Relaxed structures from a DFT study of antisite disorder in Ru2Al3 (I4/mmm); long-range order parameter 0.90, where 1 is ordered and 0 random

They can include metastable forms, forms that only their symmetry keeps from distorting, and reference structures, such as a clean host or a free molecule. Many lattices were held, and may come from another functional. Learned potentials proposed many of the starting structures, and made any amorphous part.

A periodic cell (120 Al and 80 Ru atoms), relaxed in PBEsol with the lattice free:
200
Lattice="12.2922 -6.1464 -0.0037 -6.1433 -12.2869 0.0129 0.0093 0.0102 -14.4035" pbc="T T T"
Al -0.126 -15.234 -14.371
Al -3.055 -12.324 -14.385
Al -0.02 -6.146 -14.398
Al -0.008 -3.067 -14.395
Al 3.084 -3.051 -14.377
Ru 0.013 -12.25 -14.3
Ru 7.7 -4.569 -13.26
Al 1.605 -10.731 -13.057
Ru 4.647 -16.879 -13.039
Ru 1.509 -13.808 -12.929
Ru 7.663 -13.825 -12.864
Ru -4.594 -10.754 -12.942
Ru -1.544 -10.804 -12.88
Ru 4.51 -10.779 -12.899
Ru 7.674 -10.746 -12.874
Ru 1.503 -7.76 -12.889
Ru -1.531 -7.709 -12.87
Ru 10.79 -7.658 -12.899
Ru 4.652 -7.633 -12.882
Ru 7.698 -7.646 -12.923
Ru -1.547 -4.59 -12.871
Ru 1.525 -4.622 -12.88
Ru 4.599 -4.606 -12.904
Ru 1.521 -1.536 -12.896
Ru -1.523 -13.812 -12.763
Ru 4.606 -13.826 -12.835
Al 3.051 -15.44 -11.7
Al 6.157 -9.222 -11.702
Al 3.2 -9.07 -11.706
Al 6.267 -5.993 -11.671
Al 9.265 -6.021 -11.746
Al 6.153 -15.44 -11.614
Al -3.158 -12.295 -11.567
Al 6.135 -12.274 -11.6
Al -0.102 -9.265 -11.564
Al -3.101 -9.218 -11.6
Al 9.215 -9.175 -11.622
Al -3.049 -6.174 -11.635
Al -0.034 -6.126 -11.611
Al 3.044 -6.144 -11.612
Al 6.221 -3.184 -11.618
Al 3.038 -3.089 -11.622
Al -0.003 -3.048 -11.594
Al 3.045 -12.43 -11.521
Al 0.061 -12.256 -11.486
Ru 6.125 -18.324 -11.425
Ru 1.832 -10.491 -10.399
Ru 7.868 -4.618 -10.214
Al 7.761 -10.824 -10.069
Al 1.442 -7.694 -10.057
Al 4.726 -7.588 -10.052
Al 7.797 -7.478 -10.073
Al -1.546 -13.865 -9.99
Al 4.633 -13.868 -9.954
Al 7.664 -13.831 -9.98
Al -1.599 -10.757 -9.965
Al 4.542 -10.747 -10.042
Al -1.557 -7.713 -9.955
Al 10.785 -7.6 -9.959
Al -1.569 -4.576 -9.989
Al 1.535 -4.603 -9.967
Al 4.599 -4.621 -9.977
Al 4.596 -16.935 -9.939
Al 1.55 -13.967 -9.93
Al -4.646 -10.785 -9.907
Al 1.46 -1.498 -9.947
Ru 0.077 -12.245 -8.822
Ru 9.12 -9.171 -8.753
Ru 6.138 -15.363 -8.671
Ru -3.07 -12.311 -8.679
Ru 3.04 -12.307 -8.703
Ru 6.132 -12.207 -8.747
Ru 0.04 -9.278 -8.693
Ru -3.097 -9.222 -8.683
Ru 3.062 -6.264 -8.74
Ru -3.072 -6.15 -8.713
Ru -0.028 -6.157 -8.749
Ru 6.189 -6.154 -8.7
Ru -0.026 -3.077 -8.684
Ru 6.124 -3.111 -8.664
Ru 3.107 -15.383 -8.575
Al 6.303 -9.202 -8.584
Ru 9.241 -6.099 -8.565
Ru 12.267 -6.124 -8.567
Ru 3.048 -3.093 -8.577
Al 2.935 -9.202 -8.533
Al -1.383 -13.701 -7.267
Ru 1.548 -13.839 -7.187
Al 4.63 -13.801 -7.165
Al 7.681 -13.814 -7.187
Al 1.447 -10.903 -7.158
Al -1.54 -10.761 -7.182
Al -1.537 -7.692 -7.184
Al 10.763 -7.686 -7.155
Al 1.428 -4.711 -7.242
Al 4.689 -4.701 -7.24
Al -1.545 -4.62 -7.194
Al 7.677 -4.571 -7.171
Al 1.447 -1.455 -7.21
Al 4.642 -16.886 -7.102
Al 4.598 -10.915 -7.131
Al 7.804 -10.868 -7.149
Al -4.596 -10.755 -7.146
Al 1.373 -7.582 -7.137
Al 7.797 -7.554 -7.112
Al 4.638 -7.528 -7.132
Ru 3.064 -9.21 -5.857
Ru 6.16 -9.207 -5.845
Al 3.105 -3.06 -5.833
Ru 6.171 -15.353 -5.655
Ru -3.06 -12.361 -5.656
Ru 6.171 -12.276 -5.672
Ru -3.071 -9.22 -5.674
Ru -0.01 -9.225 -5.668
Ru 9.227 -9.217 -5.7
Ru 3.059 -6.082 -5.687
Ru 0.058 -3.085 -5.677
Ru 3.094 -15.324 -5.645
Ru -0.01 -12.293 -5.63
Ru 3.068 -12.289 -5.627
Ru -3.048 -6.153 -5.649
Ru -0.02 -6.129 -5.64
Ru 6.148 -6.132 -5.648
Ru 9.258 -6.125 -5.607
Ru 6.056 -3.055 -5.648
Ru 0.022 -0.007 -5.62
Al 7.693 -4.58 -4.459
Al 4.648 -16.878 -4.355
Al 1.522 -13.831 -4.402
Al 4.673 -13.798 -4.387
Al 7.702 -13.824 -4.396
Al -4.583 -10.753 -4.393
Al -1.562 -10.744 -4.376
Al 1.551 -10.708 -4.422
Al 4.632 -10.698 -4.43
Al 7.69 -10.729 -4.429
Al -1.542 -7.698 -4.381
Al 1.548 -7.69 -4.417
Al 4.584 -7.723 -4.444
Al 7.692 -7.705 -4.415
Al 10.795 -7.725 -4.391
Al -1.539 -4.586 -4.387
Al -1.539 -13.763 -4.313
Al 1.505 -4.633 -4.35
Al 4.617 -4.645 -4.34
Al 1.512 -1.53 -4.335
Al 3.133 -15.302 -2.87
Al 6.146 -6.19 -2.871
Al 9.278 -6.189 -2.876
Al 6.156 -18.414 -2.771
Al 6.186 -15.377 -2.786
Al -0.042 -15.321 -2.84
Al -3.104 -12.274 -2.754
Al 3.078 -12.26 -2.826
Al 9.213 -12.273 -2.787
Al 6.179 -12.248 -2.795
Al -3.092 -9.212 -2.773
Al 0.001 -9.211 -2.787
Al 3.07 -9.206 -2.769
Al 6.168 -9.218 -2.76
Al 9.217 -9.225 -2.779
Al -0.018 -6.158 -2.773
Al 3.062 -6.144 -2.783
Al 0.014 -3.092 -2.752
Al 0.032 -12.253 -2.734
Al 3.06 -3.091 -2.696
Ru 4.566 -16.881 -1.551
Ru 4.638 -13.808 -1.566
Ru 4.634 -7.655 -1.551
Ru 7.69 -7.633 -1.55
Ru 1.549 -13.86 -1.543
Ru -1.519 -13.799 -1.512
Ru 7.68 -13.811 -1.516
Ru -1.536 -10.757 -1.5
Ru -4.592 -10.746 -1.473
Ru 4.609 -10.733 -1.524
Ru 7.685 -10.741 -1.479
Ru -1.554 -7.68 -1.525
Ru 1.542 -7.682 -1.512
Ru 10.765 -7.697 -1.532
Ru -1.544 -4.611 -1.506
Ru 1.534 -4.631 -1.478
Ru 4.665 -4.612 -1.547
Ru 1.546 -1.55 -1.499
Ru 1.546 -10.74 -1.442
Al 7.704 -4.573 -1.436
Al 3.155 -12.395 -0.079
Al -0.11 -9.166 -0.055
Al 3.182 -9.098 -0.083
Al 6.158 -15.322 -0.022
Al 3.193 -15.235 -0.019
Al 6.14 -12.294 0.001
Al -3.078 -9.19 0.001
Al 6.153 -9.219 -0.017
Al 9.231 -9.212 -0.004
Al 9.322 -6.256 -0.034
Al -3.074 -6.16 0.008
Al 6.064 -6.217 -0.006
Al 3.064 -6.149 0
Al 0.012 -0.03 -0.021

A periodic cell (120 Al and 80 Ru atoms), relaxed in PBEsol with the lattice free:
200
Lattice="-12.2634 -0.0053 -0.0024 0.003 -0.0008 14.4142 0.0067 15.407 -0.0008" pbc="T T T"
Al -6.05 3.187 0.004
Al -6.015 15.274 0.028
Al -3.052 15.396 0.002
Ru -7.705 1.528 1.22
Ru -10.713 1.498 1.327
Al -10.603 4.632 1.376
Al -1.614 4.563 1.384
Al -4.547 10.867 1.352
Ru -4.636 1.517 1.518
Ru -1.524 1.62 1.535
Ru -7.701 4.606 1.457
Ru -4.54 4.617 1.541
Ru -1.53 7.648 1.53
Ru -7.652 7.711 1.511
Ru -4.587 7.73 1.519
Ru -10.737 10.766 1.493
Ru -7.633 10.799 1.491
Ru -1.591 10.783 1.516
Ru -10.731 13.873 1.479
Ru -7.693 13.881 1.465
Ru -1.512 13.886 1.526
Ru -10.717 7.59 1.554
Ru -4.59 13.784 1.55
Al -9.203 9.265 2.75
Al -6.126 9.274 2.728
Al -12.198 0.031 2.769
Al -6.237 0.004 2.764
Al -12.125 3.006 2.847
Al -6.218 3.038 2.762
Al -6.137 6.148 2.785
Al -3.033 9.222 2.827
Al 0.003 9.239 2.781
Al -12.245 12.32 2.795
Al -9.22 12.356 2.758
Al -6.207 12.375 2.84
Al -3.053 15.401 2.788
Ru -9.19 0.177 2.927
Ru -9.291 2.983 2.934
Al -3.15 3.005 2.87
Al -9.103 6.163 2.858
Al -3.1 6.195 2.863
Al -0.019 6.163 2.889
Al -2.977 12.384 2.869
Al -7.675 7.757 4.335
Al -4.636 1.464 4.392
Al -1.517 1.54 4.414
Al -7.726 4.514 4.435
Al -4.65 4.602 4.44
Al -10.695 7.712 4.412
Al -4.594 7.736 4.365
Al -1.529 7.709 4.447
Al -10.717 10.769 4.409
Al -7.704 10.826 4.366
Al -4.578 10.82 4.433
Al -1.517 10.765 4.424
Al -7.767 13.944 4.431
Al -4.618 13.87 4.402
Al -1.474 13.913 4.421
Al -10.652 13.951 4.414
Al -10.621 1.516 4.542
Al -7.79 1.5 4.481
Al -10.618 4.52 4.55
Al -1.516 4.578 4.5
Ru -6.17 6.243 5.624
Ru -12.239 12.331 5.647
Ru -12.247 0.02 5.714
Ru -6.164 2.998 5.684
Ru -12.247 3.056 5.749
Ru -3.114 3.076 5.676
Ru -12.224 6.129 5.674
Ru -3.099 6.144 5.678
Ru -9.123 6.169 5.706
Ru -12.247 9.225 5.689
Ru -9.125 9.248 5.682
Ru -3.113 9.239 5.691
Ru -9.201 12.327 5.69
Ru -6.154 12.306 5.66
Ru -3.047 12.337 5.66
Ru -6.148 15.395 5.709
Ru -3.058 15.403 5.666
Ru -9.135 3.08 5.923
Al -6.15 9.251 5.875
Ru -9.196 15.385 5.904
Al -4.578 1.517 7.207
Al -1.549 1.538 7.214
Ru -7.436 4.636 7.229
Ru -4.815 4.627 7.207
Al -1.547 4.618 7.211
Al -4.503 7.598 7.249
Al -10.722 7.681 7.209
Al -1.518 7.68 7.207
Al -10.728 10.796 7.199
Al -1.507 10.802 7.186
Al -4.503 10.904 7.226
Al -10.749 13.833 7.229
Al -7.655 13.837 7.239
Al -4.584 13.865 7.19
Al -1.512 13.867 7.197
Al -10.734 1.54 7.294
Al -7.656 1.489 7.282
Ru -10.69 4.631 7.253
Al -7.756 7.633 7.274
Al -7.763 10.896 7.254
Ru -6.12 9.252 8.558
Ru -0.008 0.01 8.746
Ru -3.092 3.093 8.695
Ru -0.003 3.088 8.738
Ru -3.066 6.146 8.725
Ru -0.003 6.166 8.725
Ru -3.048 9.248 8.687
Ru 0.001 9.237 8.705
Ru -9.197 9.25 8.713
Ru -6.118 12.317 8.708
Ru -3.029 12.33 8.713
Ru -0.006 12.316 8.713
Ru -3.048 15.397 8.712
Ru -6.131 3.031 8.78
Ru -9.144 3.092 8.774
Ru -9.163 6.148 8.751
Ru -6.135 6.233 8.787
Ru -9.205 12.331 8.757
Ru -9.206 15.378 8.793
Ru -6.105 15.382 8.752
Al -10.744 4.624 9.948
Al -4.587 10.773 9.914
Al -10.73 1.542 10.04
Al -7.673 1.467 10.004
Al -4.556 1.505 10.013
Al -1.555 1.539 10.012
Al -7.646 4.628 10.021
Al -4.572 4.635 9.971
Al -1.537 4.616 9.97
Al -10.736 7.721 10.008
Al -1.532 7.724 10.018
Al -7.659 7.799 10.047
Al -4.564 7.775 10.015
Al -10.743 10.777 9.977
Al -7.641 10.774 9.979
Al -1.523 10.774 9.979
Al -10.776 13.829 10
Al -7.65 13.84 10.015
Al -4.549 13.818 9.97
Al -1.517 13.863 10.003
Al -9.255 15.326 11.532
Al -6.05 15.308 11.528
Al -0.003 0.009 11.585
Al -9.219 3.123 11.569
Al -6.086 3.107 11.552
Al -3.062 3.092 11.631
Al -0.008 3.101 11.624
Al 0.004 6.135 11.625
Al -9.205 6.156 11.59
Al -6.113 6.193 11.58
Al -3.043 6.154 11.614
Al -9.208 9.285 11.608
Al -3.071 9.296 11.635
Al 0.005 9.266 11.622
Al -9.196 12.312 11.598
Al -6.102 12.293 11.622
Al -3.055 12.292 11.628
Al -0.007 12.295 11.62
Al -3.068 15.387 11.61
Al -6.085 9.323 11.665
Ru -10.689 1.526 12.826
Ru -7.651 7.736 12.826
Ru -7.657 13.911 12.847
Ru -4.677 1.509 12.871
Ru -1.562 1.529 12.879
Ru -7.646 4.615 12.851
Ru -4.591 4.63 12.888
Ru -10.714 7.705 12.865
Ru -4.6 7.73 12.87
Ru -1.527 7.707 12.859
Ru -10.725 10.777 12.906
Ru -7.657 10.792 12.906
Ru -1.529 10.782 12.925
Ru -10.743 13.845 12.865
Ru -4.579 13.845 12.896
Ru -1.515 13.881 12.863
Al -7.599 1.444 12.971
Ru -10.715 4.623 13.031
Ru -1.531 4.618 13.049
Ru -4.582 10.802 13.079
Al -12.255 2.922 14.298
Al -9.168 3.066 14.331
Al -9.073 6.283 14.326
Al 0.002 6.324 14.33
Al -3.173 2.954 14.354
Al -6.131 6.176 14.392
Al -3.153 6.262 14.356
Al -2.973 9.146 14.371
Al -12.247 9.224 14.409
Al -9.205 9.225 14.396
Al -6.199 9.163 14.368
Al -12.251 12.332 14.405
Al -9.21 12.327 14.382
Al -6.233 12.419 14.356
Al -2.94 12.449 14.366
Al -9.275 15.276 14.389
Al -0.023 15.378 14.367

A periodic cell (120 Al and 80 Ru atoms), relaxed in PBEsol with the lattice free:
200
Lattice="12.2613 -6.1387 -0.0007 -6.1294 -12.2747 0.0025 0.0021 -3.0668 -14.4693" pbc="T T T"
Al 3.061 -18.393 -14.463
Al 6.136 -18.41 -14.455
Al 3.061 -15.35 -14.455
Al -3.066 -12.302 -14.461
Al 9.091 -15.453 -14.404
Ru -3.01 -15.358 -14.426
Al -6.092 -15.329 -14.378
Al 0.012 -12.278 -14.411
Al 3.072 -12.3 -14.438
Al 9.093 -12.181 -14.374
Al 0.091 -9.291 -14.354
Al 9.178 -9.218 -14.417
Al 0.088 -6.051 -14.354
Ru 4.595 -7.633 -13.205
Ru -1.532 -7.682 -13.061
Ru -1.518 -16.899 -13.033
Ru 1.497 -16.899 -12.991
Ru 4.602 -13.806 -12.963
Ru 7.662 -13.815 -12.954
Ru 4.591 -10.734 -13.037
Ru 1.559 -7.678 -12.978
Ru 7.634 -7.655 -13.043
Ru 4.584 -19.947 -12.911
Ru 4.587 -16.884 -12.946
Ru 7.649 -16.901 -12.924
Ru -4.577 -13.82 -12.931
Ru -1.518 -13.801 -12.932
Ru 1.524 -13.803 -12.919
Ru -1.525 -10.744 -12.931
Ru 1.606 -10.703 -12.864
Ru 7.608 -10.701 -12.897
Ru 10.722 -10.744 -12.878
Ru 1.581 -4.605 -12.879
Al 6.008 -9.082 -11.766
Al 2.993 -18.422 -11.676
Al 6.111 -18.414 -11.706
Al -0.002 -15.395 -11.683
Al 3.045 -15.363 -11.68
Al 6.117 -15.351 -11.681
Al -3.058 -12.268 -11.687
Al 3.1 -12.265 -11.66
Al 6.1 -12.265 -11.692
Al 9.179 -12.285 -11.664
Al 0.035 -12.234 -11.65
Al -3.06 -9.204 -11.669
Al 0.021 -9.19 -11.655
Al 0.007 -6.178 -11.662
Al 3.19 -6.228 -11.672
Al -3.015 -15.346 -11.649
Al 9.152 -9.173 -11.64
Al -0.001 -3.061 -11.624
Ru 3.279 -9.084 -11.505
Ru 6.039 -6.259 -11.471
Al 1.443 -16.976 -10.055
Al 4.597 -16.902 -10.073
Al -1.51 -13.783 -10.052
Al 1.502 -13.811 -10.094
Al 4.604 -13.794 -10.072
Al 7.637 -13.807 -10.073
Al 10.724 -10.762 -10.109
Al -1.533 -10.749 -10.054
Al 1.623 -10.668 -10.079
Al 7.586 -10.709 -10.07
Al -1.504 -7.677 -10.053
Al 1.623 -7.712 -10.053
Al 10.72 -7.637 -10.06
Al 1.562 -4.639 -10.106
Al 7.649 -16.907 -10.037
Al -4.609 -13.759 -10.047
Al 4.583 -10.668 -9.989
Al 7.532 -7.635 -9.968
Al 4.682 -4.693 -10.005
Al 4.673 -7.678 -9.882
Ru 3.042 -15.324 -8.866
Ru 3.051 -18.399 -8.768
Ru 0.013 -15.367 -8.767
Ru -3.05 -15.339 -8.836
Ru 6.112 -15.327 -8.789
Ru 0.017 -12.267 -8.784
Ru 3.042 -12.303 -8.791
Ru 6.117 -12.259 -8.768
Ru 9.199 -12.297 -8.833
Ru -3.052 -9.188 -8.812
Ru 0.029 -9.199 -8.812
Ru 9.164 -9.224 -8.834
Ru 0.023 -6.149 -8.823
Ru -0.01 -3.085 -8.837
Ru 3.076 -6.112 -8.708
Ru 6.119 -18.402 -8.602
Ru -3.058 -12.27 -8.633
Ru 3.071 -9.212 -8.617
Ru 6.128 -9.234 -8.456
Ru 6.132 -6.134 -8.407
Al 4.462 -16.737 -7.351
Al 7.698 -16.693 -7.353
Al -4.602 -13.981 -7.368
Al 1.631 -16.721 -7.304
Al -1.41 -13.909 -7.308
Al 1.529 -13.811 -7.253
Al 4.585 -13.815 -7.262
Al 7.657 -13.807 -7.272
Al 4.485 -10.909 -7.282
Al 7.811 -10.864 -7.304
Al 1.527 -10.776 -7.263
Al -1.43 -10.64 -7.343
Al 10.634 -7.786 -7.316
Al -1.525 -7.668 -7.303
Al 1.526 -7.66 -7.258
Al 7.813 -7.709 -7.3
Al -1.533 -4.622 -7.328
Al 1.522 -4.583 -7.291
Al 4.464 -4.455 -7.268
Al 4.46 -7.656 -7.24
Al 6.059 -18.331 -5.972
Al -2.962 -12.291 -5.891
Al 6.128 -9.381 -5.822
Ru 0.016 -9.21 -5.816
Ru 0.029 -6.146 -5.823
Ru 9.116 -6.135 -5.814
Al 6.102 -5.961 -5.819
Ru -0.036 -3.046 -5.809
Ru 6.121 -15.469 -5.709
Ru -0.01 -15.437 -5.658
Ru 3.076 -15.339 -5.709
Ru -0.096 -12.276 -5.691
Ru 3.036 -12.287 -5.704
Ru 9.216 -12.316 -5.74
Ru 6.148 -12.197 -5.693
Ru -3.043 -9.262 -5.722
Ru 3.15 -9.234 -5.745
Ru 9.164 -9.193 -5.711
Ru 3.108 -6.12 -5.722
Ru 3.024 -2.963 -5.69
Al -1.503 -4.626 -4.568
Al 7.636 -13.856 -4.482
Al 4.627 -13.795 -4.452
Al -1.44 -7.683 -4.499
Al 1.481 -4.616 -4.476
Al 4.528 -16.927 -4.385
Al -4.71 -13.751 -4.407
Al 1.508 -13.812 -4.443
Al -1.461 -10.652 -4.36
Al 1.523 -10.683 -4.448
Al 7.7 -7.643 -4.38
Al 1.65 -16.842 -4.339
Al -1.476 -13.878 -4.333
Al 4.511 -10.819 -4.329
Al 7.8 -10.805 -4.348
Al -4.548 -10.709 -4.345
Ru 1.565 -7.737 -4.284
Al 4.495 -7.685 -4.322
Ru 10.91 -7.396 -4.321
Al 4.46 -4.529 -4.323
Al 9.211 -12.404 -2.858
Al 9.312 -9.08 -2.901
Al -0.078 -2.982 -2.854
Al 0.041 -15.395 -2.807
Al 6.092 -15.357 -2.79
Al 3.099 -15.297 -2.762
Al 0.015 -12.263 -2.803
Al 3.025 -12.302 -2.776
Al 6.166 -12.272 -2.791
Al -3.028 -9.163 -2.771
Al 0.108 -6.259 -2.846
Al 2.946 -6.175 -2.767
Al 2.956 -3.039 -2.798
Al -3.081 -12.279 -2.654
Al 2.996 -9.169 -2.727
Al 6.147 -9.223 -2.735
Al 0.076 -9.117 -2.732
Al 6.121 -6.153 -2.749
Al 9.285 -6.214 -2.711
Al 6.07 -18.427 -2.64
Ru -1.528 -13.827 -1.563
Ru 4.596 -10.746 -1.553
Ru 7.811 -10.739 -1.586
Ru 4.545 -4.608 -1.615
Ru 7.703 -4.636 -1.572
Ru 1.524 -13.808 -1.533
Ru 4.614 -13.794 -1.519
Ru 7.664 -13.824 -1.527
Ru -4.617 -10.73 -1.521
Ru -1.507 -10.712 -1.529
Ru 1.524 -10.741 -1.488
Ru 4.6 -7.681 -1.519
Ru 7.689 -7.7 -1.528
Ru -1.513 -7.6 -1.476
Ru 1.372 -4.57 -1.531
Ru 1.503 -1.538 -1.455
Ru 4.587 -16.865 -1.443
Al -1.526 -4.662 -1.355
Ru 1.529 -7.668 -1.33
Ru 10.745 -7.731 -1.338
Al 0.032 -15.323 -0.062
Al 6.149 -6.153 -0.055
Al -0.004 -12.268 -0.012
Al 6.135 -12.273 -0.004
Al 6.15 -9.233 -0.005
Al 3.053 -6.131 -0.01
Al 3.03 -3.038 -0.041
